Relaxed structures from a DFT study of Pt on Si's site at the perfect 60° dislocation in Si (Fd-3m)

They can include metastable forms and reference structures, such as a clean host or a free molecule. Learned potentials proposed many of the starting structures, and made any amorphous part.

The defect in the dipole's cell (PtSi575), relaxed in r2SCAN:
576
Lattice="18.2425 -18.9558 -1.0481 21.6862 18.9558 0.6063 0 0 15.3992" pbc="T T T"
Si 23.906 -0.378 -0.224
Si 26.078 0.504 -0.235
Si 17.627 -2.761 -0.066
Si 19.821 -16.201 0.013
Si 22.107 -15.4 0.024
Si 20.057 -6.713 0.046
Si 22.27 -5.91 0.042
Si 15.478 -3.598 0.005
Si 22.119 -3.542 -0.045
Si 24.334 -2.719 -0.028
Si 15.482 -15.43 0.073
Si 15.637 -13.08 0.139
Si 22.275 -13.03 0.071
Si 24.549 -12.264 0.109
Si 17.843 -12.247 0.091
Si 17.893 -9.887 0.106
Si 24.598 -9.866 0.105
Si 20.105 -9.078 0.08
Si 13.5 -6.835 0.146
Si 26.852 -6.629 0.113
Si 15.642 -5.951 0.086
Si 29.11 -3.256 0.125
Si 11.298 -3.183 0.142
Si 13.539 -9.153 0.178
Si 26.853 -9.061 0.161
Si 29.101 -5.726 0.174
Si 11.341 -9.886 0.346
Si 10.892 -0.934 0.33
Si 31.555 -2.622 0.375
Si 9.128 -6.149 0.481
Si 38.794 -0.425 0.52
Si 32.269 -0.322 0.514
Si 34.534 0.398 0.542
Si 6.914 -6.793 0.602
Si 9.144 -3.862 0.587
Si 34.95 2.735 0.74
Si 4.991 -2.749 0.757
Si 30.793 3.849 0.927
Si 33.024 6.765 0.89
Si 5.434 -0.413 0.971
Si 7.708 0.309 1.038
Si 1.145 0.411 0.978
Si 30.807 6.13 1.018
Si 8.398 2.619 1.133
Si 28.6 9.856 1.137
Si 29.19 0.806 1.314
Si 28.671 3.062 1.312
Si 10.839 3.291 1.338
Si 10.84 5.746 1.292
Si 26.457 6.775 1.303
Si 13.086 9.065 1.311
Si 26.408 9.103 1.289
Si 24.304 13.063 1.347
Si 17.675 5.913 1.426
Si 24.297 5.942 1.386
Si 13.092 6.638 1.355
Si 19.886 6.71 1.423
Si 19.836 9.073 1.397
Si 15.343 9.864 1.372
Si 22.047 9.877 1.372
Si 22.096 12.236 1.395
Si 15.391 12.259 1.375
Si 17.665 13.022 1.415
Si 24.458 15.415 1.42
Si 15.62 2.725 1.488
Si 22.307 2.751 1.527
Si 17.828 3.547 1.505
Si 24.45 3.595 1.47
Si 17.832 15.39 1.469
Si 20.118 16.188 1.48
Si 13.975 -0.459 1.67
Si 20.565 -0.407 1.7
Si 16.113 0.388 1.655
Si 22.753 0.414 1.694
Si 27.224 -0.289 1.775
Si 18.762 -3.563 1.873
Si 25.551 -3.494 1.932
Si 14.376 -2.809 1.924
Si 20.948 -2.755 1.859
Si 16.521 -16.237 1.978
Si 18.758 -15.399 1.951
Si 18.93 -13.038 2.005
Si 21.168 -12.236 1.997
Si 21.221 -9.867 2.005
Si 16.8 -9.094 2.038
Si 23.459 -9.076 2.019
Si 16.743 -6.741 2.011
Si 23.424 -6.695 1.979
Si 18.927 -5.923 1.963
Si 25.658 -5.878 2.015
Si 12.365 -3.909 2.046
Si 27.791 -2.608 1.995
Si 14.584 -12.258 2.074
Si 14.616 -9.922 2.098
Si 27.975 -9.913 2.105
Si 30.231 -6.605 2.127
Si 12.436 -6.192 2.123
Si 10.236 -9.166 2.308
Si 32.524 -5.88 2.251
Si 32.65 -3.496 2.298
Si 10.23 -6.866 2.368
Si 34.995 -2.762 2.36
Si 31.283 0.69 2.383
Si 8.124 -2.955 2.547
Si 35.519 -0.434 2.464
Si 37.782 0.38 2.471
Si 5.866 -5.969 2.55
Si 5.938 -3.641 2.649
Si 33.977 3.621 2.689
Si 10.844 -0.901 2.775
Si 31.778 2.948 2.785
Si 34.066 5.949 2.785
Si 2.188 -0.4 2.904
Si 4.477 0.405 2.939
Si 8.566 -0.672 2.959
Si 4.952 2.743 2.996
Si 29.715 6.831 2.985
Si 29.696 9.132 3.041
Si 7.298 3.467 3.059
Si 7.42 5.86 3.091
Si 27.558 6.022 3.223
Si 9.708 6.604 3.193
Si 11.962 9.913 3.214
Si 25.316 9.917 3.209
Si 12.146 2.624 3.318
Si 27.655 3.692 3.328
Si 14.283 5.879 3.3
Si 16.518 6.693 3.338
Si 23.19 6.732 3.309
Si 16.481 9.073 3.306
Si 23.137 9.084 3.29
Si 18.72 9.86 3.322
Si 18.773 12.229 3.337
Si 25.349 12.247 3.252
Si 21.014 13.03 3.331
Si 18.989 2.749 3.45
Si 25.556 2.797 3.405
Si 14.392 3.495 3.376
Si 21.17 3.558 3.432
Si 21.007 5.917 3.352
Si 21.19 15.39 3.394
Si 23.434 16.218 3.374
Si 12.688 0.305 3.498
Si 17.23 -0.422 3.616
Si 19.397 0.403 3.6
Si 23.923 -0.391 3.663
Si 26.085 0.488 3.675
Si 15.49 -3.601 3.849
Si 22.112 -3.552 3.806
Si 17.637 -2.765 3.789
Si 24.327 -2.738 3.825
Si 19.821 -16.198 3.866
Si 15.475 -15.431 3.915
Si 22.103 -15.395 3.874
Si 22.271 -13.028 3.921
Si 17.844 -12.251 3.94
Si 20.103 -9.083 3.929
Si 20.052 -6.718 3.893
Si 15.643 -5.956 3.941
Si 22.265 -5.92 3.891
Si 11.221 -3.001 3.856
Si 15.635 -13.077 3.98
Si 24.545 -12.264 3.957
Si 17.891 -9.89 3.956
Si 24.593 -9.87 3.953
Si 26.849 -9.071 4.011
Si 13.515 -6.873 4.05
Si 26.842 -6.645 3.964
Si 29.095 -5.758 4.029
Si 29.088 -3.309 3.978
Si 13.546 -9.183 4.056
Si 11.339 -9.905 4.2
Si 31.52 -2.648 4.209
Si 9.137 -6.1 4.32
Si 32.127 -0.326 4.297
Si 6.922 -6.757 4.447
Si 9.136 -3.801 4.412
Si 38.811 -0.433 4.384
Si 34.446 0.403 4.367
Si 5.015 -2.751 4.623
Si 34.937 2.735 4.581
Si 33.018 6.742 4.744
Si 1.137 0.415 4.827
Si 30.809 3.784 4.783
Si 5.532 -0.425 4.862
Si 30.804 6.083 4.868
Si 7.877 0.287 4.977
Si 8.43 2.625 4.993
Si 28.599 9.891 4.986
Si 10.846 5.751 5.146
Si 26.429 6.844 5.11
Si 26.397 9.157 5.116
Si 10.854 3.299 5.197
Si 24.294 5.945 5.228
Si 13.096 6.64 5.205
Si 13.088 9.067 5.161
Si 19.835 9.074 5.248
Si 15.345 9.859 5.225
Si 22.047 9.882 5.221
Si 22.097 12.241 5.247
Si 15.395 12.25 5.23
Si 24.311 13.056 5.204
Si 15.606 2.725 5.333
Si 28.718 2.971 5.293
Si 24.441 3.591 5.311
Si 17.67 5.91 5.276
Si 19.883 6.708 5.273
Si 17.668 13.014 5.268
Si 17.839 15.379 5.324
Si 24.473 15.413 5.282
Si 20.121 16.183 5.332
Si 22.295 2.754 5.368
Si 17.819 3.542 5.352
Si 13.843 -0.504 5.49
Si 20.546 -0.414 5.542
Si 16.01 0.377 5.484
Si 22.707 0.411 5.527
Si 18.761 -3.572 5.727
Si 20.942 -2.76 5.709
Si 27.249 -0.32 5.659
Si 16.511 -16.235 5.826
Si 18.753 -15.404 5.803
Si 23.416 -6.704 5.831
Si 18.93 -5.93 5.815
Si 12.293 -3.741 5.809
Si 25.54 -3.506 5.785
Si 14.379 -2.812 5.761
Si 27.787 -2.638 5.849
Si 18.925 -13.043 5.857
Si 14.595 -12.277 5.929
Si 21.165 -12.241 5.85
Si 21.217 -9.872 5.856
Si 16.801 -9.097 5.889
Si 23.455 -9.084 5.871
Si 16.747 -6.742 5.862
Si 12.388 -6.066 5.939
Si 25.651 -5.889 5.868
Si 14.63 -9.951 5.958
Si 27.974 -9.914 5.957
Si 30.231 -6.612 5.983
Si 10.24 -9.147 6.148
Si 32.521 -5.877 6.098
Si 32.645 -3.489 6.141
Si 10.222 -6.845 6.207
Si 34.991 -2.761 6.203
Si 35.481 -0.427 6.287
Si 37.761 0.382 6.309
Si 31.377 0.653 6.272
Si 5.882 -5.961 6.409
Si 8.187 -2.953 6.421
Si 29.093 0.881 6.393
Si 5.983 -3.63 6.515
Si 34.001 3.623 6.547
Si 34.074 5.949 6.638
Si 2.164 -0.398 6.742
Si 31.814 2.939 6.652
Si 4.435 0.415 6.754
Si 4.949 2.747 6.84
Si 29.708 6.846 6.817
Si 8.769 -0.728 6.917
Si 7.297 3.479 6.901
Si 7.417 5.867 6.937
Si 29.701 9.146 6.877
Si 27.501 6.171 7.041
Si 9.707 6.607 7.043
Si 27.569 3.889 7.092
Si 23.138 9.09 7.137
Si 11.963 9.908 7.068
Si 25.326 9.906 7.074
Si 25.363 12.243 7.111
Si 12.149 2.593 7.177
Si 25.552 2.798 7.232
Si 14.389 3.484 7.231
Si 14.28 5.871 7.152
Si 21.008 5.918 7.201
Si 16.515 6.688 7.191
Si 23.19 6.739 7.152
Si 16.479 9.068 7.159
Si 18.718 9.858 7.174
Si 18.771 12.226 7.192
Si 21.01 13.027 7.184
Si 21.181 15.387 7.247
Si 23.42 16.218 7.219
Si 18.983 2.748 7.296
Si 21.164 3.558 7.277
Si 17.21 -0.421 7.434
Si 12.754 0.278 7.422
Si 19.382 0.4 7.433
Si 23.814 -0.401 7.491
Si 25.951 0.446 7.471
Si 17.624 -2.762 7.632
Si 19.819 -16.203 7.719
Si 22.106 -15.403 7.727
Si 20.048 -6.723 7.747
Si 22.259 -5.925 7.743
Si 15.476 -3.6 7.704
Si 22.103 -3.559 7.656
Si 24.31 -2.737 7.671
Si 15.479 -15.436 7.776
Si 15.634 -13.085 7.841
Si 22.272 -13.034 7.773
Si 17.84 -12.253 7.792
Si 24.546 -12.27 7.811
Si 17.888 -9.893 7.808
Si 24.593 -9.874 7.806
Si 20.099 -9.086 7.781
Si 13.499 -6.836 7.845
Si 26.842 -6.646 7.815
Si 15.641 -5.953 7.786
Si 29.094 -3.303 7.831
Si 11.299 -3.182 7.842
Si 13.539 -9.154 7.877
Si 26.849 -9.072 7.863
Si 29.095 -5.756 7.882
Si 11.34 -9.884 8.044
Si 10.894 -0.933 8.029
Si 31.535 -2.639 8.061
Si 9.128 -6.146 8.183
Si 38.781 -0.424 8.242
Si 32.216 -0.332 8.195
Si 34.492 0.393 8.242
Si 6.913 -6.789 8.304
Si 9.144 -3.86 8.288
Si 34.946 2.727 8.44
Si 4.992 -2.75 8.458
Si 30.791 3.84 8.606
Si 33.023 6.766 8.585
Si 5.436 -0.413 8.672
Si 7.71 0.308 8.739
Si 1.138 0.409 8.69
Si 30.808 6.125 8.703
Si 29.034 0.921 8.841
Si 8.399 2.619 8.833
Si 28.596 9.861 8.841
Si 28.626 3.17 8.997
Si 10.84 3.29 9.039
Si 10.84 5.745 8.993
Si 26.429 6.818 9.015
Si 13.087 9.062 9.012
Si 26.395 9.134 8.997
Si 24.305 13.059 9.049
Si 24.427 3.601 9.134
Si 17.674 5.912 9.127
Si 24.282 5.949 9.074
Si 13.093 6.636 9.055
Si 19.886 6.709 9.123
Si 19.836 9.072 9.098
Si 15.344 9.863 9.076
Si 22.047 9.877 9.072
Si 22.097 12.236 9.096
Si 15.391 12.258 9.082
Si 17.665 13.021 9.12
Si 24.46 15.412 9.121
Si 15.618 2.725 9.188
Si 22.287 2.752 9.215
Si 17.825 3.546 9.204
Si 17.828 15.39 9.179
Si 20.115 16.188 9.186
Si 13.975 -0.459 9.372
Si 20.515 -0.415 9.403
Si 27.166 -0.292 9.41
Si 16.114 0.388 9.356
Si 22.682 0.409 9.391
Si 18.753 -3.57 9.574
Si 25.54 -3.494 9.628
Si 14.376 -2.811 9.624
Si 20.935 -2.76 9.558
Si 16.509 -16.24 9.684
Si 18.75 -15.402 9.654
Si 18.926 -13.041 9.707
Si 21.165 -12.238 9.699
Si 21.219 -9.87 9.706
Si 16.792 -9.102 9.739
Si 23.457 -9.078 9.72
Si 16.736 -6.748 9.712
Si 23.42 -6.698 9.68
Si 18.92 -5.93 9.665
Si 25.653 -5.879 9.715
Si 12.364 -3.911 9.746
Si 27.779 -2.602 9.684
Si 14.57 -12.268 9.774
Si 14.608 -9.931 9.799
Si 27.974 -9.917 9.808
Si 30.23 -6.615 9.833
Si 12.434 -6.194 9.823
Si 10.234 -9.17 10.007
Si 32.517 -5.872 9.954
Si 32.63 -3.482 10.003
Si 31.134 0.701 10.007
Si 10.229 -6.869 10.069
Si 34.976 -2.756 10.064
Si 8.126 -2.955 10.248
Si 35.444 -0.419 10.19
Si 37.735 0.382 10.185
Si 5.866 -5.969 10.253
Si 5.939 -3.641 10.35
Si 33.95 3.604 10.379
Si 10.847 -0.901 10.475
Si 31.746 2.92 10.469
Si 34.05 5.934 10.48
Si 2.192 -0.402 10.606
Si 4.48 0.404 10.641
Si 8.569 -0.672 10.659
Si 4.953 2.742 10.698
Si 29.71 6.818 10.676
Si 29.695 9.122 10.738
Si 7.299 3.466 10.761
Si 7.42 5.859 10.793
Si 27.536 6.054 10.921
Si 9.708 6.602 10.895
Si 11.963 9.906 10.917
Si 25.313 9.922 10.925
Si 12.147 2.624 11.019
Si 27.62 3.73 11.012
Si 14.284 5.878 11.001
Si 16.519 6.691 11.04
Si 23.188 6.73 11.009
Si 16.482 9.071 11.009
Si 23.136 9.083 10.99
Si 18.721 9.858 11.024
Si 18.775 12.226 11.039
Si 25.348 12.25 10.961
Si 21.015 13.027 11.033
Si 25.521 2.827 11.065
Si 14.393 3.494 11.078
Si 21.167 3.559 11.13
Si 21.004 5.918 11.054
Si 21.191 15.387 11.096
Si 23.435 16.215 11.075
Si 12.689 0.304 11.2
Si 18.986 2.747 11.15
Si 17.223 -0.425 11.325
Si 23.869 -0.39 11.332
Si 19.388 0.401 11.313
Si 26.006 0.515 11.278
Si 15.486 -3.608 11.55
Si 22.107 -3.551 11.504
Si 17.633 -2.77 11.49
Si 24.318 -2.726 11.517
Si 19.821 -16.198 11.565
Si 15.451 -15.436 11.616
Si 22.103 -15.394 11.574
Si 22.272 -13.027 11.621
Si 17.836 -12.254 11.64
Si 20.1 -9.084 11.629
Si 20.051 -6.719 11.594
Si 15.635 -5.966 11.641
Si 22.264 -5.917 11.591
Si 11.221 -3.002 11.556
Si 15.624 -13.081 11.68
Si 24.545 -12.262 11.658
Si 17.888 -9.893 11.656
Si 24.594 -9.868 11.654
Si 26.848 -9.068 11.712
Si 13.505 -6.887 11.75
Si 26.842 -6.641 11.663
Si 29.09 -5.757 11.726
Si 29.084 -3.309 11.662
Si 13.529 -9.202 11.756
Si 11.32 -9.937 11.898
Si 31.487 -2.625 11.909
Si 9.137 -6.102 12.02
Si 31.918 -0.264 12.031
Si 6.923 -6.763 12.146
Si 9.136 -3.802 12.112
Si 38.803 -0.431 12.076
Si 34.322 0.421 12.091
Si 5.016 -2.751 12.323
Si 34.902 2.734 12.283
Si 32.985 6.702 12.441
Si 1.132 0.416 12.522
Si 30.746 3.703 12.472
Si 5.537 -0.425 12.562
Si 30.766 6.019 12.558
Si 7.881 0.287 12.676
Si 8.432 2.625 12.694
Si 28.601 9.883 12.686
Si 10.847 5.75 12.847
Si 26.435 6.833 12.832
Si 26.4 9.149 12.828
Si 28.647 2.812 12.891
Si 10.856 3.299 12.897
Si 24.294 5.946 12.93
Si 13.097 6.639 12.907
Si 13.088 9.065 12.863
Si 19.836 9.071 12.95
Si 15.344 9.863 12.925
Si 22.048 9.877 12.924
Si 22.099 12.237 12.948
Si 15.393 12.256 12.929
Si 24.311 13.057 12.91
Si 15.608 2.724 13.036
Si 24.441 3.594 13.007
Si 17.672 5.908 12.978
Si 19.885 6.706 12.977
Si 17.667 13.017 12.966
Si 17.833 15.382 13.021
Si 24.475 15.412 12.984
Si 20.117 16.184 13.029
Si 22.296 2.758 13.066
Si 17.823 3.54 13.056
Si 13.843 -0.505 13.194
Si 27.244 -0.203 13.182
Si 16.009 0.376 13.191
Si 22.727 0.419 13.233
Si 20.56 -0.409 13.252
Si 18.763 -3.57 13.428
Si 20.945 -2.756 13.41
Si 16.506 -16.232 13.519
Si 18.75 -15.4 13.499
Si 21.169 -12.232 13.549
Si 23.433 -6.676 13.53
Si 18.93 -5.928 13.515
Si 12.292 -3.744 13.509
Si 25.565 -3.443 13.475
Si 14.377 -2.815 13.461
Si 27.829 -2.537 13.516
Si 18.927 -13.038 13.555
Si 14.585 -12.28 13.629
Si 21.225 -9.86 13.555
Si 16.798 -9.097 13.588
Si 23.466 -9.065 13.57
Si 16.747 -6.743 13.562
Si 12.385 -6.07 13.639
Si 25.674 -5.847 13.564
Si 14.626 -9.954 13.658
Si 27.976 -9.91 13.656
Si 30.23 -6.603 13.681
Si 10.238 -9.157 13.846
Si 32.519 -5.863 13.794
Si 32.637 -3.47 13.836
Si 10.221 -6.853 13.905
Si 34.986 -2.753 13.898
Si 35.46 -0.416 13.964
Si 37.75 0.385 13.994
Si 5.883 -5.963 14.108
Si 8.186 -2.954 14.121
Si 31.213 0.679 14.111
Si 5.983 -3.632 14.214
Pt 28.907 0.918 14.318
Si 33.976 3.617 14.253
Si 34.063 5.941 14.34
Si 2.168 -0.396 14.433
Si 4.438 0.416 14.449
Si 31.778 2.944 14.372
Si 4.951 2.748 14.538
Si 29.716 6.828 14.514
Si 8.768 -0.729 14.617
Si 7.298 3.481 14.6
Si 7.419 5.869 14.636
Si 29.701 9.131 14.574
Si 27.535 6.09 14.731
Si 9.708 6.61 14.742
Si 27.615 3.782 14.772
Si 23.142 9.084 14.841
Si 11.963 9.915 14.767
Si 25.33 9.901 14.781
Si 25.365 12.24 14.815
Si 12.149 2.592 14.877
Si 25.544 2.822 14.949
Si 14.39 3.484 14.931
Si 14.281 5.87 14.853
Si 21.013 5.916 14.905
Si 16.515 6.687 14.89
Si 23.197 6.731 14.861
Si 16.479 9.068 14.857
Si 18.717 9.857 14.873
Si 18.771 12.225 14.888
Si 21.01 13.025 14.882
Si 21.182 15.385 14.942
Si 23.419 16.221 14.916
Si 18.994 2.748 15.001
Si 21.178 3.556 14.986
Si 17.221 -0.419 15.138
Si 12.751 0.277 15.122
Si 19.398 0.402 15.142
